Relaxed structures from a DFT study of Ti on Hf's site in HfZrO4 (Pc); polar orthorhombic phase, Hf and Zr in alternate (001) planes

They can include metastable forms, forms that only their symmetry keeps from distorting, and reference structures, such as a clean host or a free molecule. Many lattices were held, and may come from another functional. Learned potentials proposed many of the starting structures, and made any amorphous part.

A supercell with the defect (23 Hf, 96 O, 1 Ti and 24 Zr atoms, charge +2, net moment 2 μB), relaxed in HSE06:
144
Lattice="-5.2731 -10.1022 5.0861 -5.25 5.0511 -10.1482 5.2808 -5.0511 -10.1641" pbc="T T T"
Zr -0.106 -1.189 -17.766
O -1.379 -4.849 -16.486
O -1.382 0.182 -16.514
O -0.694 -2.192 -15.959
Hf -2.429 -6.162 -15.209
Hf 0.208 -3.865 -15.222
Hf -2.422 -1.174 -15.233
O -1.202 -4.891 -13.971
O -3.809 -0.19 -13.969
O -1.172 0.173 -13.978
O -3.857 -5.264 -13.935
O -4.59 -7.934 -13.495
O -2 -7.257 -13.445
O -4.548 -2.881 -13.428
O 0.743 -2.87 -13.423
O -1.903 -2.19 -13.431
Zr -2.709 -8.974 -12.652
Zr -0.143 -6.234 -12.672
Zr 2.509 -3.876 -12.697
Zr -2.776 -3.849 -12.661
Zr -0.135 -1.185 -12.69
Zr -2.772 1.174 -12.693
Zr -5.454 -6.115 -12.637
O -4.018 -10.278 -11.416
O -1.388 -9.94 -11.389
O -4.044 -5.207 -11.38
O 1.238 -5.224 -11.419
O -1.404 -4.878 -11.411
O 3.894 -4.878 -11.401
O -4.026 -0.179 -11.41
O -1.395 0.182 -11.414
O -3.352 -7.896 -10.906
O -5.975 -7.256 -10.897
O -0.722 -7.263 -10.899
O 2.015 -2.85 -10.872
O -3.339 -2.842 -10.871
O -5.977 -2.194 -10.863
O -0.685 -2.203 -10.879
O -3.351 2.211 -10.896
Hf 2.832 -6.238 -10.16
Hf -2.43 -11.301 -10.121
Hf -5.06 -8.92 -10.137
Hf 0.201 -8.915 -10.147
Hf -2.444 -6.233 -10.14
Hf 0.209 -3.872 -10.142
Hf -5.066 -3.847 -10.11
Hf -2.43 -1.172 -10.142
Hf -5.067 1.169 -10.148
O -3.802 -10.278 -8.879
O -1.164 -9.925 -8.877
O -3.808 -5.223 -8.87
O 1.495 -5.206 -8.895
O -6.46 -4.869 -8.873
O -1.157 -4.881 -8.893
O 4.182 -4.822 -8.936
O -3.819 -0.182 -8.884
O -6.453 0.181 -8.878
O -1.185 0.176 -8.885
O 0.737 -7.91 -8.362
O -1.908 -7.251 -8.365
O -7.173 -7.244 -8.358
O 3.361 -7.196 -8.357
O 0.744 -2.847 -8.373
O -1.915 -2.192 -8.354
O -4.539 2.187 -8.36
O -1.877 -12.293 -8.327
O -4.531 -7.92 -8.348
O -4.556 -2.863 -8.33
O -7.196 -2.188 -8.336
Zr -0.092 -11.286 -7.657
Zr -2.759 -8.931 -7.586
Zr 2.501 -8.895 -7.616
Zr -5.411 -6.248 -7.599
Zr -0.143 -6.239 -7.61
Zr -8.041 -3.89 -7.641
Zr -2.782 -3.864 -7.59
Zr 2.498 -3.85 -7.608
Zr -5.425 -1.178 -7.596
Zr -0.161 -1.194 -7.596
Zr -2.781 1.175 -7.604
O -4.041 -10.287 -6.32
O 1.248 -10.291 -6.334
O -1.387 -10.057 -6.314
O -9.35 -5.206 -6.307
O -4.061 -5.234 -6.318
O 1.227 -5.235 -6.343
O -6.726 -4.865 -6.308
O -1.417 -4.89 -6.333
O -4.054 -0.185 -6.323
O -1.416 0.172 -6.326
O -0.469 -12.523 -5.815
O -3.342 -7.925 -5.792
O 1.917 -7.911 -5.798
O -0.738 -7.29 -5.827
O -5.983 -7.245 -5.792
O 1.908 -2.854 -5.819
O -3.392 -2.844 -5.792
O -6.094 -2.234 -5.8
O -0.74 -2.218 -5.805
O -3.349 2.194 -5.789
O -8.802 -2.837 -5.689
Ti 0.164 -14.185 -5.134
Hf -5.093 -8.927 -5.074
Hf 0.19 -8.921 -5.075
Hf -2.459 -6.232 -5.065
Hf -5.098 -3.877 -5.059
Hf 0.179 -3.889 -5.078
Hf -2.462 -1.18 -5.066
Hf -2.502 -11.253 -5.01
Hf -7.713 -6.25 -5.045
O -3.834 -10.28 -3.805
O -1.224 -9.882 -3.805
O -9.092 -5.194 -3.828
O -3.83 -5.228 -3.803
O -6.45 -4.889 -3.783
O -1.194 -4.877 -3.816
O -3.836 -0.182 -3.804
O -1.194 0.169 -3.803
O -1.883 -12.265 -3.267
O -4.564 -7.925 -3.275
O -7.196 -7.231 -3.256
O -1.931 -7.217 -3.265
O -4.592 -2.867 -3.269
O 0.709 -2.878 -3.293
O -1.939 -2.182 -3.268
Zr -2.807 -8.884 -2.518
Zr -5.405 -6.25 -2.511
Zr -0.152 -6.233 -2.532
Zr -2.789 -3.874 -2.53
Zr -0.167 -1.217 -2.54
O -1.413 -4.869 -1.259
O -4.053 -10.286 -1.247
O -1.421 -9.914 -1.247
O -4.044 -5.226 -1.242
O -3.364 -7.899 -0.726
O -5.988 -7.26 -0.704
O -3.359 -2.843 -0.723
O -0.726 -2.208 -0.727
Hf -2.461 -11.298 0.011
Hf -5.094 -8.939 0.012
Hf -2.453 -6.226 0.004
O -3.83 -10.3 1.281
O -3.827 -5.227 1.277
O -4.529 -7.926 1.782
